Relaxed structures from a DFT study of Se on Si's site at the single Shockley stacking fault (3,1) on (0001) in SiC (P63mc); 4H polytype

They can include metastable forms, forms that only their symmetry keeps from distorting, and reference structures, such as a clean host or a free molecule. Many lattices were held, and may come from another functional. Learned potentials proposed many of the starting structures, and made any amorphous part.

A periodic cell with the fault and a point defect at one site (144 C, 1 Se and 143 Si atoms), relaxed in r2SCAN:
288
Lattice="9.2277 -5.3276 0 0 10.6552 0 -1.538 -0.8879 30.2142" pbc="T T T"
Si 4.615 -2.664 0
Si 7.691 -2.664 0
Si 0.001 0 0
Si 3.077 0 0
Si 6.153 0 0
Si 1.539 2.664 0
Si 4.615 2.664 0
Si 7.691 2.664 0
Si 0.001 5.327 0
Si 3.077 5.327 0
Si 6.153 5.328 0
Si 1.539 7.991 0
C 4.615 -2.664 1.892
C 7.691 -2.664 1.892
C 0.001 0 1.892
C 3.077 0 1.892
C 6.153 0 1.892
C 1.539 2.663 1.892
C 4.615 2.663 1.892
C 7.691 2.663 1.892
C 0.001 5.327 1.892
C 3.077 5.327 1.892
C 6.153 5.327 1.892
C 1.539 7.991 1.892
Si 7.691 -4.44 2.515
Si 3.077 -1.776 2.515
Si 6.153 -1.776 2.515
Si 1.539 0.887 2.515
Si 4.615 0.887 2.515
Si 7.691 0.887 2.515
Si 0.001 3.551 2.515
Si 3.077 3.551 2.515
Si 6.153 3.551 2.515
Si 1.539 6.215 2.515
Si 4.615 6.215 2.515
Si 0.001 8.879 2.514
C 7.69 -4.441 4.401
C 3.076 -1.777 4.401
C 6.152 -1.777 4.4
C 1.538 0.887 4.401
C 4.614 0.887 4.401
C 7.69 0.887 4.4
C 0 3.551 4.401
C 3.076 3.551 4.401
C 6.152 3.551 4.4
C 1.538 6.214 4.401
C 4.614 6.214 4.4
C 0 8.878 4.4
Si 6.152 -3.553 5.03
Si 1.538 -0.889 5.031
Si 4.614 -0.889 5.031
Si 7.69 -0.889 5.031
Si 0 1.775 5.031
Si 3.076 1.775 5.031
Si 6.152 1.775 5.031
Si 1.538 4.438 5.031
Si 4.614 4.439 5.031
Si 7.69 4.439 5.03
Si 0 7.102 5.03
Si 3.076 7.102 5.031
C 6.152 -3.553 6.921
C 1.538 -0.89 6.924
C 4.614 -0.89 6.922
C 7.69 -0.889 6.923
C 0 1.774 6.924
C 3.076 1.774 6.924
C 6.152 1.775 6.922
C 1.538 4.438 6.924
C 4.614 4.438 6.924
C 7.69 4.438 6.923
C 0 7.102 6.921
C 3.076 7.102 6.923
Si 7.689 -4.441 7.545
Si 3.076 -1.778 7.546
Si 6.152 -1.778 7.546
Si 1.538 0.886 7.546
Si 4.615 0.886 7.545
Si 7.69 0.887 7.546
Si 0 3.55 7.547
Si 3.076 3.55 7.546
Si 6.152 3.55 7.546
Si 1.537 6.215 7.545
Si 4.614 6.215 7.546
Si 0 8.877 7.545
C 7.687 -4.441 9.43
C 3.077 -1.778 9.433
C 6.153 -1.779 9.431
C 1.538 0.885 9.435
C 4.618 0.885 9.429
C 7.692 0.887 9.431
C 6.153 3.55 9.433
C 0 3.551 9.435
C 3.078 3.551 9.434
C 1.537 6.217 9.43
C 4.615 6.216 9.432
C 0 8.877 9.432
Si 4.616 -2.664 10.066
Si 7.689 -2.666 10.065
Si -0.006 -0.003 10.057
Si 3.083 -0.002 10.061
Si 6.156 -0.003 10.064
Si 1.538 2.663 10.06
Si 4.619 2.658 10.061
Si 7.69 2.661 10.066
Si 0.001 5.328 10.065
Si 3.075 5.333 10.057
Si 6.151 5.326 10.065
Si 1.539 7.992 10.065
C -0.011 -0.005 11.949
C 6.157 -0.003 11.949
C 3.075 5.34 11.948
C 4.616 -2.662 11.96
C 7.69 -2.667 11.958
C 3.085 -0.003 11.953
C 1.542 2.662 11.961
C 4.621 2.658 11.953
C 7.69 2.661 11.96
C 0.003 5.329 11.957
C 6.15 5.326 11.959
C 1.538 7.994 11.959
Si 1.539 0.869 12.531
Si 3.093 3.56 12.531
Si 7.684 -4.439 12.586
Si 3.078 -1.775 12.585
Si 6.155 -1.773 12.587
Si 4.62 0.884 12.605
Si 7.689 0.884 12.587
Si 6.152 3.549 12.585
Si -0.005 3.554 12.581
Si 1.535 6.22 12.586
Si 4.616 6.219 12.583
Si -0.002 8.877 12.583
C 1.421 0.79 14.402
C 3.103 3.703 14.402
C 7.671 -4.442 14.476
C 3.084 -1.78 14.474
C 6.154 -1.783 14.476
C 4.671 0.856 14.452
C 7.697 0.891 14.476
C 6.16 3.548 14.474
C -0.01 3.558 14.463
C 1.531 6.235 14.476
C 4.615 6.227 14.474
C -0.009 8.874 14.474
Si 6.148 -3.545 15.101
Si 1.541 -0.94 15.099
Si 4.618 -0.87 15.093
Si 7.682 -0.882 15.095
Si -0.034 1.792 15.111
Si 6.139 1.765 15.093
Si 7.691 4.439 15.103
Si 1.508 4.463 15.111
Si 4.661 4.465 15.099
Si -0.007 7.104 15.101
Si 3.078 7.104 15.102
Se 2.659 2.018 15.27
C 6.152 -3.554 16.991
C 1.545 -0.887 16.988
C 4.622 -0.895 16.99
C 7.694 -0.889 16.99
C -0.009 1.767 17.001
C 6.163 1.774 16.99
C 4.617 4.435 16.989
C 7.694 4.438 16.992
C 1.542 4.454 17.001
C 0.004 7.106 16.992
C 3.08 7.103 16.992
C 3.105 1.76 17.154
Si 4.619 -2.667 17.62
Si 7.685 -2.665 17.627
Si -0.001 -0.003 17.627
Si 3.095 -0.044 17.647
Si 6.154 -0.001 17.622
Si 1.51 2.681 17.637
Si 4.662 2.67 17.647
Si 7.696 2.663 17.62
Si 0 5.334 17.627
Si 3.078 5.331 17.627
Si 6.159 5.329 17.624
Si 1.541 7.986 17.624
C 4.615 -2.664 19.516
C 7.688 -2.663 19.52
C 0.003 -0.001 19.521
C 3.075 -0.007 19.531
C 6.152 0 19.518
C 1.528 2.67 19.532
C 4.62 2.669 19.531
C 7.691 2.664 19.516
C -0.001 5.329 19.52
C 3.079 5.326 19.521
C 6.154 5.328 19.517
C 1.539 7.99 19.517
Si 6.152 -3.552 20.147
Si 7.69 -0.888 20.149
Si 3.072 1.778 20.149
Si 7.691 4.439 20.147
Si 0 7.104 20.148
Si 3.078 7.103 20.147
Si 1.536 -0.892 20.154
Si 4.618 -0.891 20.152
Si -0.003 1.776 20.153
Si 6.157 1.774 20.152
Si 1.536 4.443 20.153
Si 4.617 4.444 20.154
C 6.151 -3.552 22.041
C 1.537 -0.889 22.044
C 4.615 -0.889 22.043
C 7.69 -0.888 22.042
C -0.002 1.774 22.044
C 3.076 1.776 22.041
C 6.153 1.775 22.043
C 1.538 4.442 22.045
C 4.614 4.441 22.044
C 7.689 4.439 22.04
C 0 7.104 22.041
C 3.076 7.104 22.041
Si 4.614 -2.665 22.666
Si 7.689 -2.664 22.666
Si -0.001 -0.001 22.667
Si 3.076 0 22.665
Si 6.153 -0.001 22.667
Si 1.537 2.664 22.665
Si 4.614 2.664 22.665
Si 7.69 2.664 22.665
Si 0 5.328 22.666
Si 3.076 5.329 22.667
Si 6.152 5.328 22.666
Si 1.538 7.99 22.666
C 4.614 -2.664 24.552
C 7.689 -2.664 24.552
C 0 -0.001 24.553
C 3.076 0 24.551
C 6.152 0 24.552
C 1.538 2.664 24.551
C 4.614 2.664 24.551
C 7.69 2.664 24.552
C 0 5.328 24.552
C 3.076 5.328 24.553
C 6.152 5.328 24.552
C 1.538 7.991 24.552
Si 7.69 -4.44 25.182
Si 3.076 -1.776 25.182
Si 6.152 -1.776 25.182
Si 1.538 0.888 25.182
Si 4.614 0.888 25.182
Si 7.69 0.888 25.182
Si 0 3.552 25.182
Si 3.076 3.552 25.182
Si 6.152 3.552 25.182
Si 1.538 6.215 25.182
Si 4.614 6.215 25.182
Si 0 8.879 25.182
C 7.69 -4.44 27.075
C 3.076 -1.776 27.074
C 6.152 -1.776 27.075
C 1.538 0.888 27.074
C 4.614 0.888 27.074
C 7.69 0.888 27.075
C 0 3.552 27.074
C 3.076 3.552 27.074
C 6.152 3.552 27.074
C 1.538 6.215 27.075
C 4.615 6.216 27.075
C 0.001 8.879 27.075
Si 4.614 -2.664 27.698
Si 7.69 -2.664 27.697
Si 0.001 0 27.697
Si 3.077 0 27.697
Si 6.152 0 27.698
Si 1.539 2.664 27.697
Si 4.614 2.664 27.697
Si 7.69 2.664 27.698
Si 0.001 5.327 27.697
Si 3.077 5.328 27.698
Si 6.153 5.327 27.698
Si 1.539 7.991 27.698
C 4.615 -2.664 29.584
C 7.691 -2.664 29.584
C 0.001 0 29.584
C 3.077 0 29.584
C 6.153 0 29.584
C 1.539 2.664 29.584
C 4.615 2.664 29.584
C 7.691 2.664 29.584
C 0.001 5.327 29.584
C 3.077 5.327 29.584
C 6.153 5.327 29.584
C 1.539 7.991 29.584

A periodic cell with the fault and a point defect at one site (144 C, 1 Se and 143 Si atoms), relaxed in r2SCAN:
288
Lattice="9.2277 -5.3276 0 0 10.6552 0 -1.538 -0.8879 30.2142" pbc="T T T"
Si 4.614 -2.665 0.003
Si 7.69 -2.665 0.003
Si 0 -0.001 0.003
Si 3.076 -0.001 0.003
Si 6.152 -0.001 0.003
Si 1.538 2.663 0.003
Si 4.614 2.663 0.003
Si 7.69 2.663 0.003
Si 0 5.327 0.003
Si 3.076 5.327 0.003
Si 6.152 5.327 0.003
Si 1.538 7.99 0.003
C 4.614 -2.665 1.896
C 7.69 -2.665 1.896
C 0 -0.001 1.896
C 3.076 -0.001 1.896
C 6.152 -0.001 1.896
C 1.538 2.663 1.896
C 4.614 2.663 1.896
C 7.69 2.663 1.896
C 0 5.327 1.896
C 3.076 5.327 1.896
C 6.152 5.327 1.896
C 1.538 7.991 1.896
Si 7.69 -4.44 2.518
Si 3.076 -1.777 2.517
Si 6.152 -1.777 2.517
Si 1.538 0.887 2.518
Si 4.614 0.887 2.517
Si 7.69 0.887 2.517
Si 0 3.551 2.517
Si 3.076 3.551 2.517
Si 6.152 3.551 2.517
Si 1.538 6.215 2.517
Si 4.614 6.215 2.517
Si 0 8.879 2.518
C 7.689 -4.44 4.404
C 3.075 -1.777 4.404
C 6.152 -1.777 4.404
C 1.538 0.887 4.404
C 4.613 0.887 4.404
C 7.69 0.887 4.404
C 0 3.551 4.404
C 3.076 3.551 4.404
C 6.152 3.551 4.404
C 1.538 6.215 4.404
C 4.614 6.215 4.404
C 0 8.879 4.404
Si 6.151 -3.553 5.033
Si 1.537 -0.889 5.033
Si 4.613 -0.889 5.033
Si 7.689 -0.889 5.033
Si 0 1.775 5.033
Si 3.075 1.775 5.033
Si 6.151 1.775 5.032
Si 1.538 4.439 5.033
Si 4.613 4.439 5.033
Si 7.689 4.439 5.033
Si 0 7.103 5.033
Si 3.075 7.103 5.032
C 6.151 -3.553 6.926
C 1.538 -0.889 6.926
C 4.613 -0.889 6.925
C 7.689 -0.889 6.925
C -0.001 1.775 6.926
C 3.075 1.775 6.926
C 6.151 1.775 6.925
C 1.537 4.439 6.925
C 4.613 4.439 6.925
C 7.689 4.439 6.926
C -0.001 7.103 6.926
C 3.075 7.103 6.925
Si 7.689 -4.44 7.548
Si 3.076 -1.777 7.547
Si 6.151 -1.776 7.547
Si 1.537 0.887 7.548
Si 4.614 0.887 7.547
Si 7.689 0.887 7.547
Si -0.001 3.552 7.547
Si 3.075 3.551 7.547
Si 6.151 3.551 7.547
Si 1.538 6.215 7.547
Si 4.613 6.214 7.547
Si 0 8.879 7.548
C 7.69 -4.44 9.435
C 3.077 -1.777 9.434
C 6.152 -1.776 9.434
C 1.538 0.888 9.435
C 4.614 0.887 9.434
C 7.689 0.888 9.433
C 0 3.553 9.434
C 3.075 3.552 9.434
C 6.151 3.55 9.434
C 1.539 6.215 9.434
C 4.614 6.214 9.434
C 0 8.879 9.435
Si 4.616 -2.666 10.062
Si 7.69 -2.663 10.062
Si 0 0 10.066
Si 3.077 -0.001 10.063
Si 6.152 0 10.065
Si 1.538 2.665 10.063
Si 4.612 2.662 10.062
Si 7.689 2.663 10.063
Si 0 5.33 10.062
Si 3.076 5.327 10.065
Si 6.151 5.326 10.063
Si 1.539 7.991 10.063
C 4.621 -2.667 11.954
C 7.692 -2.661 11.955
C 0.001 0 11.962
C 3.079 -0.003 11.955
C 6.153 0 11.961
C 1.538 2.667 11.955
C 4.609 2.66 11.954
C 7.688 2.663 11.955
C 0.001 5.334 11.954
C 3.077 5.327 11.961
C 6.151 5.325 11.955
C 1.542 7.991 11.955
Si 7.685 -4.437 12.575
Si 3.085 -1.78 12.572
Si 6.154 -1.777 12.583
Si 1.544 0.891 12.575
Si 4.614 0.887 12.583
Si 7.69 0.889 12.583
Si 6.145 3.547 12.572
Si 0.001 3.56 12.572
Si 3.075 3.551 12.583
Si 1.539 6.217 12.583
Si 4.616 6.214 12.583
Si 0.001 8.873 12.575
C 7.678 -4.432 14.463
C 3.09 -1.783 14.454
C 6.155 -1.775 14.474
C 1.553 0.896 14.463
C 4.616 0.886 14.474
C 7.69 0.889 14.475
C 6.141 3.545 14.454
C 0.002 3.566 14.454
C 3.076 3.553 14.474
C 1.541 6.216 14.474
C 4.615 6.214 14.475
C 0.002 8.863 14.463
Si 6.149 -3.549 15.097
Si 1.546 -0.892 15.056
Si 4.617 -0.889 15.095
Si 7.691 -0.886 15.096
Si 0.001 1.783 15.056
Si 3.082 1.778 15.097
Si 6.152 1.775 15.096
Si 1.539 4.441 15.096
Si 4.614 4.439 15.096
Si 7.685 4.436 15.056
Si 0.002 7.098 15.097
Si 3.079 7.102 15.096
C 6.157 -3.554 16.994
C 1.687 -0.973 16.957
C 4.626 -0.892 16.988
C 7.689 -0.877 16.988
C 3.074 1.774 16.994
C 6.144 1.768 16.988
C 0.001 1.945 16.957
C 4.604 4.435 16.988
C 7.544 4.354 16.957
C 1.541 4.451 16.988
C 0.002 7.107 16.995
C 3.086 7.096 16.988
Se 0.001 -0.001 17.08
Si 4.614 -2.664 17.63
Si 6.153 0 17.624
Si 4.616 2.664 17.63
Si 0.001 5.325 17.63
Si 3.077 5.327 17.624
Si 7.662 -2.632 17.652
Si 3.12 0.009 17.652
Si 7.678 2.621 17.652
Si 1.568 2.696 17.652
Si 6.11 5.337 17.652
Si 1.553 7.949 17.652
C 4.613 -2.663 19.521
C 7.686 -2.664 19.528
C 3.08 0.003 19.529
C 6.153 -0.001 19.519
C 1.544 2.664 19.529
C 4.617 2.664 19.521
C 7.693 2.659 19.528
C 0.001 5.325 19.521
C 3.077 5.327 19.519
C 6.15 5.33 19.528
C 1.537 7.986 19.528
C 0.001 -0.001 19.601
Si 6.151 -3.552 20.161
Si 1.52 -0.878 20.15
Si 4.615 -0.889 20.157
Si 7.691 -0.888 20.157
Si 0.001 1.754 20.15
Si 3.079 1.776 20.16
Si 6.153 1.775 20.157
Si 1.539 4.439 20.157
Si 4.615 4.439 20.157
Si 7.709 4.45 20.15
Si 0.001 7.101 20.161
Si 3.077 7.102 20.157
C 6.153 -3.553 22.049
C 4.617 -0.89 22.047
C 7.69 -0.886 22.047
C 3.076 1.774 22.049
C 6.15 1.773 22.047
C 1.539 4.441 22.047
C 4.612 4.437 22.047
C 0 7.103 22.049
C 3.079 7.101 22.047
C 1.549 -0.895 22.053
C 0 1.787 22.053
C 7.68 4.432 22.053
Si 4.615 -2.666 22.672
Si 7.693 -2.663 22.673
Si 0 -0.001 22.656
Si 3.077 -0.004 22.673
Si 6.152 -0.001 22.672
Si 1.535 2.664 22.673
Si 4.613 2.662 22.672
Si 7.687 2.664 22.673
Si 0 5.328 22.672
Si 3.076 5.326 22.672
Si 6.152 5.323 22.673
Si 1.541 7.992 22.673
C 4.613 -2.665 24.558
C 7.688 -2.664 24.559
C 0 -0.001 24.552
C 3.078 0 24.559
C 6.152 -0.001 24.558
C 1.54 2.664 24.559
C 4.615 2.663 24.558
C 7.69 2.661 24.559
C 0 5.325 24.558
C 3.076 5.326 24.558
C 6.15 5.327 24.559
C 1.538 7.988 24.559
Si 7.691 -4.442 25.185
Si 3.075 -1.777 25.187
Si 6.152 -1.777 25.188
Si 1.537 0.886 25.184
Si 4.614 0.887 25.188
Si 7.69 0.886 25.188
Si 0 3.55 25.187
Si 3.077 3.551 25.188
Si 6.153 3.551 25.187
Si 1.538 6.214 25.188
Si 4.614 6.215 25.188
Si 0 8.879 25.185
C 7.69 -4.441 27.079
C 3.076 -1.777 27.08
C 6.151 -1.777 27.08
C 1.538 0.887 27.078
C 4.615 0.887 27.08
C 7.69 0.886 27.08
C 0 3.55 27.08
C 3.077 3.551 27.08
C 6.152 3.551 27.08
C 1.538 6.214 27.08
C 4.614 6.215 27.08
C 0 8.878 27.079
Si 4.614 -2.665 27.702
Si 7.69 -2.665 27.701
Si 0 -0.001 27.701
Si 3.076 -0.001 27.701
Si 6.152 -0.001 27.702
Si 1.538 2.662 27.701
Si 4.615 2.663 27.702
Si 7.69 2.663 27.701
Si 0 5.326 27.702
Si 3.076 5.327 27.702
Si 6.152 5.327 27.701
Si 1.538 7.99 27.701
C 4.614 -2.665 29.589
C 7.69 -2.665 29.588
C 0 -0.001 29.588
C 3.076 -0.001 29.588
C 6.152 -0.001 29.589
C 1.538 2.663 29.588
C 4.614 2.663 29.589
C 7.69 2.663 29.588
C 0 5.327 29.589
C 3.076 5.327 29.589
C 6.152 5.327 29.588
C 1.538 7.99 29.588

A periodic cell with the fault and a point defect at one site (144 C, 1 Se and 143 Si atoms), relaxed in r2SCAN:
288
Lattice="9.2277 -5.3276 0 0 10.6552 0 -1.538 -0.8879 30.2142" pbc="T T T"
Si 7.689 -2.665 0.003
Si 3.076 -0.002 0.003
Si 6.151 -0.002 0.004
Si 1.538 2.662 0.003
Si 4.614 2.662 0.003
Si 7.689 2.662 0.004
Si 0 5.326 0.004
Si 3.076 5.326 0.004
Si 6.151 5.326 0.004
Si 1.538 7.99 0.003
Si 4.613 7.99 0.004
Si 0 10.654 0.003
C 4.613 -2.666 1.895
C 7.689 -2.666 1.895
C -0.001 -0.002 1.895
C 3.075 -0.002 1.895
C 6.151 -0.002 1.895
C 1.537 2.662 1.895
C 4.613 2.662 1.895
C 7.689 2.662 1.895
C -0.001 5.326 1.895
C 3.075 5.326 1.895
C 6.151 5.326 1.895
C 1.537 7.989 1.895
Si 7.689 -4.442 2.518
Si 3.075 -1.778 2.518
Si 6.151 -1.778 2.518
Si 1.537 0.886 2.518
Si 4.613 0.886 2.518
Si 7.689 0.886 2.518
Si -0.001 3.55 2.518
Si 3.075 3.55 2.518
Si 6.151 3.55 2.518
Si 1.537 6.213 2.518
Si 4.613 6.213 2.518
Si -0.001 8.877 2.518
C 7.688 -4.443 4.404
C 3.074 -1.779 4.403
C 6.15 -1.779 4.403
C 1.536 0.885 4.404
C 4.612 0.885 4.403
C 7.687 0.885 4.404
C -0.002 3.549 4.403
C 3.074 3.549 4.403
C 6.15 3.549 4.403
C 1.536 6.213 4.403
C 4.612 6.213 4.404
C -0.002 8.877 4.404
Si 6.149 -3.555 5.034
Si 1.536 -0.891 5.034
Si 4.611 -0.891 5.034
Si 7.687 -0.891 5.034
Si -0.002 1.773 5.034
Si 3.073 1.773 5.034
Si 6.149 1.773 5.034
Si 1.535 4.437 5.034
Si 4.611 4.437 5.034
Si 7.687 4.437 5.034
Si -0.002 7.1 5.034
Si 3.073 7.101 5.034
C 6.149 -3.555 6.925
C 1.535 -0.891 6.926
C 4.611 -0.891 6.925
C 7.687 -0.891 6.925
C -0.003 1.773 6.926
C 3.073 1.773 6.925
C 6.149 1.773 6.925
C 1.535 4.437 6.925
C 4.611 4.437 6.925
C 7.687 4.437 6.925
C -0.003 7.1 6.925
C 3.073 7.101 6.925
Si 7.687 -4.443 7.549
Si 3.073 -1.779 7.549
Si 6.149 -1.779 7.549
Si 1.535 0.885 7.549
Si 4.611 0.884 7.549
Si 7.687 0.885 7.548
Si -0.003 3.549 7.549
Si 3.073 3.549 7.549
Si 6.149 3.548 7.549
Si 1.535 6.213 7.549
Si 4.611 6.212 7.548
Si -0.003 8.876 7.549
C 7.687 -4.442 9.435
C 3.074 -1.779 9.435
C 6.15 -1.778 9.435
C 1.535 0.885 9.435
C 4.612 0.885 9.434
C 7.687 0.885 9.434
C 3.073 3.55 9.434
C 6.148 3.549 9.434
C -0.002 3.55 9.435
C 1.536 6.214 9.434
C 4.611 6.213 9.434
C -0.003 8.877 9.435
Si 4.613 -2.667 10.064
Si 7.687 -2.666 10.066
Si -0.003 -0.003 10.065
Si 3.074 -0.002 10.065
Si 6.15 -0.003 10.066
Si 1.536 2.662 10.065
Si 4.61 2.661 10.065
Si 7.686 2.661 10.064
Si -0.002 5.327 10.065
Si 3.074 5.326 10.066
Si 6.148 5.324 10.064
Si 1.536 7.989 10.066
C 4.616 -2.668 11.956
C 7.689 -2.666 11.958
C -0.003 -0.003 11.957
C 3.074 -0.002 11.958
C 6.151 -0.003 11.959
C 1.536 2.662 11.957
C 4.608 2.66 11.955
C 7.685 2.661 11.955
C -0.002 5.331 11.956
C 3.074 5.326 11.959
C 6.147 5.323 11.955
C 1.536 7.991 11.958
Si 7.683 -4.446 12.579
Si 3.08 -1.78 12.574
Si 6.152 -1.778 12.584
Si 1.535 0.886 12.577
Si 4.612 0.885 12.583
Si 7.687 0.888 12.584
Si 6.146 3.547 12.581
Si -0.001 3.557 12.574
Si 3.074 3.55 12.583
Si 1.537 6.216 12.584
Si 4.613 6.212 12.584
Si -0.008 8.876 12.579
C 7.682 -4.446 14.464
C 3.088 -1.781 14.46
C 6.155 -1.778 14.472
C 1.533 0.885 14.472
C 4.613 0.884 14.47
C 7.689 0.889 14.473
C 6.145 3.547 14.458
C 0.002 3.564 14.46
C 3.073 3.552 14.47
C 1.538 6.218 14.473
C 4.615 6.213 14.473
C -0.009 8.875 14.464
Si 1.536 -0.909 15.043
Si -0.019 1.784 15.043
Si 6.153 -3.554 15.1
Si 4.62 -0.888 15.1
Si 7.689 -0.885 15.097
Si 3.081 1.778 15.093
Si 6.149 1.779 15.1
Si 1.542 4.444 15.1
Si 4.616 4.435 15.099
Si 7.683 4.435 15.121
Si -0.001 7.105 15.1
Si 3.079 7.101 15.097
C 1.661 -0.993 16.909
C -0.029 1.934 16.909
C 6.145 -3.556 16.991
C 4.635 -0.891 16.991
C 7.691 -0.876 16.989
C 3.09 1.784 16.974
C 6.15 1.765 16.989
C 4.604 4.443 16.989
C 7.62 4.399 16.957
C 1.546 4.459 16.991
C -0.006 7.099 16.991
C 3.087 7.098 16.989
Si 4.616 -2.664 17.62
Si 7.646 -2.639 17.618
Si 3.107 0.014 17.625
Si 6.157 0.006 17.617
Si 1.566 2.683 17.625
Si 4.624 2.67 17.607
Si 7.684 2.686 17.605
Si 0.001 5.329 17.62
Si 3.083 5.328 17.617
Si 6.169 5.311 17.605
Si 1.538 7.941 17.618
Se 0.465 0.268 17.788
C 4.616 -2.665 19.518
C 7.69 -2.665 19.515
C 3.086 -0.008 19.522
C 6.155 -0.001 19.515
C 1.536 2.675 19.522
C 4.613 2.663 19.51
C 7.689 2.659 19.511
C 0 5.329 19.518
C 3.076 5.33 19.515
C 6.148 5.328 19.511
C 1.537 7.992 19.515
C -0.002 -0.002 19.654
Si 6.15 -3.558 20.146
Si 7.69 -0.883 20.146
Si 3.077 1.776 20.143
Si 6.151 1.774 20.14
Si 4.612 4.439 20.14
Si 7.652 4.417 20.149
Si -0.005 7.104 20.146
Si 3.08 7.101 20.146
Si 1.577 -0.909 20.195
Si 4.625 -0.892 20.15
Si 0.002 1.82 20.196
Si 1.54 4.451 20.15
C 6.153 -3.553 22.042
C 4.618 -0.889 22.045
C 7.69 -0.888 22.042
C 3.075 1.775 22.041
C 6.151 1.775 22.038
C 1.539 4.443 22.045
C 4.613 4.439 22.038
C 7.686 4.437 22.046
C 0 7.104 22.042
C 3.077 7.103 22.042
C 1.545 -0.894 22.067
C -0.001 1.784 22.067
Si 4.615 -2.665 22.667
Si 7.683 -2.659 22.676
Si -0.003 -0.002 22.674
Si 3.084 0.002 22.675
Si 6.153 0.001 22.667
Si 1.544 2.67 22.675
Si 4.615 2.664 22.663
Si 7.688 2.661 22.668
Si 0 5.328 22.667
Si 3.078 5.327 22.667
Si 6.149 5.327 22.668
Si 1.539 7.982 22.676
C 4.614 -2.665 24.554
C 7.687 -2.663 24.559
C -0.001 -0.001 24.557
C 3.078 0 24.558
C 6.152 0 24.554
C 1.54 2.664 24.558
C 4.614 2.663 24.552
C 7.69 2.662 24.554
C 0 5.327 24.554
C 3.077 5.327 24.554
C 6.151 5.327 24.554
C 1.538 7.988 24.559
Si 7.688 -4.44 25.187
Si 3.077 -1.777 25.187
Si 6.15 -1.775 25.187
Si 1.539 0.888 25.187
Si 4.616 0.889 25.186
Si 7.69 0.887 25.186
Si 0 3.552 25.187
Si 3.078 3.552 25.186
Si 6.152 3.551 25.184
Si 1.539 6.213 25.187
Si 4.614 6.215 25.186
Si -0.001 8.877 25.187
C 7.689 -4.441 27.078
C 3.076 -1.777 27.078
C 6.151 -1.776 27.079
C 1.538 0.887 27.078
C 4.614 0.888 27.078
C 7.69 0.887 27.078
C 0 3.551 27.078
C 3.077 3.551 27.078
C 6.152 3.551 27.077
C 1.538 6.213 27.079
C 4.614 6.215 27.078
C 0 8.878 27.078
Si 4.614 -2.665 27.702
Si 7.689 -2.665 27.701
Si 0 -0.001 27.702
Si 3.076 -0.001 27.701
Si 6.152 -0.001 27.702
Si 1.538 2.663 27.701
Si 4.614 2.663 27.702
Si 7.689 2.663 27.701
Si 0 5.326 27.702
Si 3.076 5.326 27.702
Si 6.151 5.326 27.701
Si 1.538 7.99 27.701
C 4.613 -2.665 29.588
C 7.689 -2.665 29.587
C 0 -0.002 29.587
C 3.076 -0.002 29.587
C 6.152 -0.001 29.588
C 1.538 2.662 29.587
C 4.614 2.662 29.587
C 7.689 2.662 29.587
C 0 5.326 29.588
C 3.076 5.326 29.587
C 6.151 5.326 29.587
C 1.538 7.99 29.587
